Relaxed structures: P4/nmm Ba2OTe(001) on P-4m2 AlInP2(001) [zincblende (100)]

5 cells of Ba2OTe(001) on 8 of AlInP2(001), with [2-10] along [110]; the film is strained by +0.4% and +0.4% in the plane and +0.1% along its normal. The learned potential PET-MAD placed the film on the substrate, for up to three pairs of terminations. DFT then relaxed up to 6 Å on each side of the interface, with the rest of the substrate held and the rest of the film rigid, and the same atoms of each slab alone.

The strained slab of P4/nmm Ba2OTe(001) alone (40 Ba, 20 O and 20 Te atoms), relaxed in r2SCAN+rVV10:
80
Lattice="7.9992 7.9992 0 -7.9992 7.9992 0 0 0 30.24" pbc="T T F"
Ba 2.008 5.068 6.865
Ba -2.796 6.666 6.864
Ba -7.596 8.267 6.866
Ba 3.607 9.868 6.867
Ba -1.197 11.465 6.865
Te -1.196 3.468 7.187
Te 5.204 6.668 7.187
Te 0.403 8.268 7.187
Te -4.396 9.867 7.187
Te 2.002 13.067 7.187
O 2.003 5.07 9.245
O -2.798 6.668 9.246
O -7.595 8.268 9.246
O 3.602 9.869 9.248
O -1.199 11.47 9.247
Ba 1.202 2.668 10.144
Ba -3.6 4.267 10.145
Ba -0.401 5.864 10.14
Ba -5.199 7.466 10.143
Ba 2.797 7.465 10.144
Ba -2.001 9.066 10.143
Ba 6.002 9.064 10.145
Ba 1.201 10.665 10.142
Ba -3.594 12.267 10.147
Ba -0.397 13.866 10.143
O -1.202 3.465 11.019
O 5.198 6.665 11.019
O 0.398 8.265 11.019
O -4.401 9.865 11.019
O 1.998 13.064 11.019
Te 2 5.066 13.109
Te -2.799 6.665 13.109
Te -7.599 8.265 13.109
Te 3.6 9.865 13.109
Te -1.2 11.465 13.109
Ba -1.201 3.465 13.46
Ba 5.198 6.665 13.46
Ba 0.399 8.265 13.46
Ba -4.401 9.865 13.46
Ba 1.999 13.064 13.46
Ba 1.998 5.066 16.784
Ba -2.801 6.665 16.784
Ba -7.601 8.265 16.784
Ba 3.598 9.865 16.784
Ba -1.201 11.465 16.784
Te -1.201 3.466 17.135
Te 5.198 6.665 17.135
Te 0.399 8.265 17.135
Te -4.401 9.865 17.135
Te 1.999 13.065 17.135
O 1.998 5.066 19.225
O -2.802 6.665 19.225
O -7.601 8.265 19.225
O 3.598 9.865 19.225
O -1.202 11.465 19.225
Ba 1.195 2.662 20.096
Ba -3.605 4.262 20.096
Ba -0.409 5.864 20.101
Ba -5.209 7.463 20.101
Ba 2.794 7.462 20.096
Ba -2.005 9.062 20.096
Ba 5.99 9.063 20.101
Ba 1.191 10.663 20.101
Ba -3.609 12.263 20.101
Ba -0.405 13.861 20.096
O -1.195 3.469 20.996
O 5.205 6.669 20.996
O 0.405 8.268 20.996
O -4.394 9.868 20.996
O 2.005 13.068 20.996
Te 2.008 5.067 23.056
Te -2.791 6.667 23.056
Te -7.591 8.267 23.056
Te 3.608 9.867 23.056
Te -1.192 11.466 23.056
Ba -1.192 3.466 23.376
Ba 5.207 6.665 23.376
Ba 0.408 8.265 23.376
Ba -4.392 9.865 23.376
Ba 2.008 13.065 23.376
